Relaxed structures from a DFT study of these cases:
- solid Mg(thd)2(tmeda); molecular crystal, 4 formula units per primitive cell, an ordered model of a disordered crystal
- gaseous Mg(thd)2(tmeda); 4 formula units per primitive cell, an ordered model of a disordered crystal

They can include metastable forms, forms that only their symmetry keeps from distorting, and reference structures, such as a clean host or a free molecule. Many lattices were held, and may come from another functional.

The crystal (MgC28H54N2O4), relaxed in rev-vdW-DF2 with the lattice free:
{"group": "P2_1/c", "cell": {"a": 9.913, "b": 19.043, "c": 18.842, "beta": 117.06}, "sites": [["C", "4e", 0.0008, 0.5299, 0.1656], ["C", "4e", 0.0087, 0.2262, 0.5538], ["C", "4e", 0.0462, 0.2467, 0.9878], ["C", "4e", 0.0518, 0.0492, 0.7819], ["C", "4e", 0.0742, 0.6551, 0.972], ["C", "4e", 0.0946, 0.7206, 0.4336], ["C", "4e", 0.1104, 0.5146, 0.2534], ["C", "4e", 0.1191, 0.5785, 0.3047], ["C", "4e", 0.159, 0.212, 0.6292], ["C", "4e", 0.1861, 0.241, 0.7036], ["C", "4e", 0.2166, 0.06, 0.1252], ["C", "4e", 0.2216, 0.5427, 0.5419], ["C", "4e", 0.2313, 0.1765, 0.3432], ["C", "4e", 0.2595, 0.6872, 0.7269], ["C", "4e", 0.2644, 0.0082, 0.7593], ["C", "4e", 0.2882, 0.0324, 0.5439], ["C", "4e", 0.3112, 0.0207, 0.0918], ["C", "4e", 0.3171, 0.2279, 0.7759], ["C", "4e", 0.3289, 0.2068, 0.9082], ["C", "4e", 0.3427, 0.236, 0.3542], ["C", "4e", 0.3442, 0.0708, 0.0379], ["C", "4e", 0.3482, 0.636, 0.8585], ["C", "4e", 0.4013, 0.5145, 0.3233], ["C", "4e", 0.4512, 0.7464, 0.8403], ["C", "4e", 0.4535, 0.5079, 0.6634], ["C", "4e", 0.4712, 0.0119, 0.3599], ["C", "4e", 0.4857, 0.6006, 0.9247], ["C", "4e", 0.4944, 0.7071, 0.1068], ["H", "4e", 0.0023, 0.5147, 0.8722], ["H", "4e", 0.0024, 0.616, 0.9817], ["H", "4e", 0.0044, 0.5924, 0.2958], ["H", "4e", 0.0359, 0.5771, 0.1443], ["H", "4e", 0.0392, 0.6692, 0.4144], ["H", "4e", 0.0433, 0.096, 0.7456], ["H", "4e", 0.0591, 0.7393, 0.568], ["H", "4e", 0.061, 0.5374, 0.7227], ["H", "4e", 0.1017, 0.2235, 0.205], ["H", "4e", 0.1027, 0.6343, 0.9258], ["H", "4e", 0.106, 0.1959, 0.0044], ["H", "4e", 0.1101, 0.0789, 0.076], ["H", "4e", 0.1136, 0.1955, 0.3193], ["H", "4e", 0.1142, 0.0392, 0.3412], ["H", "4e", 0.1183, 0.5246, 0.4899], ["H", "4e", 0.1186, 0.2156, 0.4767], ["H", "4e", 0.1285, 0.0615, 0.8448], ["H", "4e", 0.1291, 0.7388, 0.3887], ["H", "4e", 0.1665, 0.6247, 0.2884], ["H", "4e", 0.1672, 0.7165, 0.732], ["H", "4e", 0.1801, 0.6614, 0.0277], ["H", "4e", 0.1882, 0.5682, 0.3688], ["H", "4e", 0.1884, 0.025, 0.1631], ["H", "4e", 0.1892, 0.5784, 0.5775], ["H", "4e", 0.1985, 0.7127, 0.49], ["H", "4e", 0.2122, 0.1862, 0.8829], ["H", "4e", 0.2169, 0.6359, 0.699], ["H", "4e", 0.2204, 0.0801, 0.5195], ["H", "4e", 0.2306, 0.5008, 0.0696], ["H", "4e", 0.2353, 0.1356, 0.3029], ["H", "4e", 0.2363, 0.0884, 0.9887], ["H", "4e", 0.2597, 0.1516, 0.4012], ["H", "4e", 0.2648, 0.5961, 0.8221], ["H", "4e", 0.2782, 0.106, 0.1609], ["H", "4e", 0.2902, 0.5729, 0.52], ["H", "4e", 0.2914, 0.6696, 0.885], ["H", "4e", 0.2962, 0.7169, 0.6886], ["H", "4e", 0.2971, 0.0031, 0.4953], ["H", "4e", 0.3574, 0.2285, 0.9676], ["H", "4e", 0.3597, 0.5007, 0.8108], ["H", "4e", 0.3636, 0.7222, 0.3473], ["H", "4e", 0.3942, 0.5512, 0.3656], ["H", "4e", 0.4061, 0.118, 0.0702], ["H", "4e", 0.4061, 0.1628, 0.9151], ["H", "4e", 0.41, 0.0451, 0.0111], ["H", "4e", 0.4134, 0.7499, 0.097], ["H", "4e", 0.43, 0.1406, 0.5397], ["H", "4e", 0.4494, 0.2403, 0.6013], ["H", "4e", 0.4505, 0.5728, 0.9654], ["H", "4e", 0.4563, 0.0415, 0.4065], ["H", "4e", 0.468, 0.6825, 0.049], ["H", "4e", 0.4696, 0.5455, 0.1646], ["H", "4e", 0.479, 0.6672, 0.145], ["H", "4e", 0.4878, 0.7252, 0.3012], ["Mg", "4e", 0.4197, 0.1139, 0.7048], ["N", "4e", 0.391, 0.6771, 0.8053], ["N", "4e", 0.4388, 0.0522, 0.6072], ["O", "4e", 0.2524, 0.1724, 0.6185], ["O", "4e", 0.2569, 0.0502, 0.7049], ["O", "4e", 0.4223, 0.1854, 0.7832], ["O", "4e", 0.4278, 0.5516, 0.7075]]}

A free molecule (28 C, 54 H, 1 Mg, 2 N and 4 O atoms), relaxed in rev-vdW-DF2:
89
pbc="F F F"
H 0.242 1.637 3.557
H 2.628 0.239 -2.903
H -2.409 3.832 4.32
H -0.725 3.556 3.828
H -1.591 2.322 4.786
H -4.025 1.378 2.034
H -4.307 2.631 3.278
H -3.583 1.066 3.735
H -2.682 3.073 0.649
H -1.316 3.942 1.391
H -2.986 4.311 1.905
H 1.676 0.54 4.95
H 2.425 1.778 3.902
H 3.42 0.483 4.602
H 1.493 -1.894 4.12
H 3.251 -1.879 3.816
H 2.12 -2.317 2.501
H 4.28 -0.13 2.302
H 3.272 1.158 1.587
H 3.118 -0.517 0.993
H 3.87 -2.878 -3.987
H 4.067 -1.372 -3.066
H 2.967 -1.423 -4.473
H 3.346 -4.077 -1.823
H 1.971 -3.537 -0.811
H 3.449 -2.548 -0.905
H 0.831 -2.865 -4.362
H 0.428 -3.729 -2.854
H 1.819 -4.258 -3.845
H 3.628 2.178 -2.522
H 3.049 3.745 -3.128
H 2.593 2.25 -3.977
H 2.665 2.722 -0.234
H 2.102 4.301 -0.848
H 0.947 3.174 -0.066
H 0.66 4.435 -2.924
H -0.531 3.356 -2.138
H 0.122 2.949 -3.752
H -1.399 -4.468 0.997
H -0.121 -3.262 1.393
H -0.404 -3.71 -0.306
H -2.999 -3.093 2.206
H -3.187 -1.351 1.786
H -1.695 -1.904 2.566
H -4.134 0.852 -2.258
H -2.496 1.551 -1.99
H -3.515 1.148 -0.587
H -3.11 -0.899 -3.599
H -1.765 -1.886 -2.915
H -1.489 -0.177 -3.292
H -2.338 -3.209 -1.342
H -3.606 -3.468 -0.12
H -4.073 -0.981 -0.119
H -4.372 -1.746 -1.698
O -1.804 0.665 1.13
O 0.603 -0.733 1.265
O 0.3 -1.647 -1.472
O -0.045 1.097 -1.138
C -0.059 1.037 2.706
C 1.729 0.055 -2.325
C -1.321 1.297 2.132
C 0.834 0.04 2.255
C 1.338 -1.286 -2.128
C 1.024 1.174 -1.831
C -1.698 3.063 3.978
C -3.619 1.837 2.947
C -2.307 3.503 1.589
C 2.433 0.71 4.168
C 2.267 -1.661 3.37
C 3.284 0.098 1.889
C 3.335 -1.993 -3.605
C 2.773 -3.199 -1.483
C 1.257 -3.381 -3.485
C 2.768 2.69 -2.983
C 1.825 3.241 -0.725
C 0.369 3.384 -2.769
C -2.219 2.423 2.687
C 2.195 -0.182 2.945
C 2.188 -2.444 -2.694
C 1.52 2.61 -2.098
C -0.893 -3.54 0.661
C -2.476 -2.184 1.844
C -3.239 0.839 -1.603
C -2.233 -0.894 -2.918
C -2.861 -2.734 -0.496
C -3.577 -1.474 -0.971
N -1.85 -2.428 0.533
N -2.632 -0.502 -1.555
Mg -0.789 -0.516 -0.18
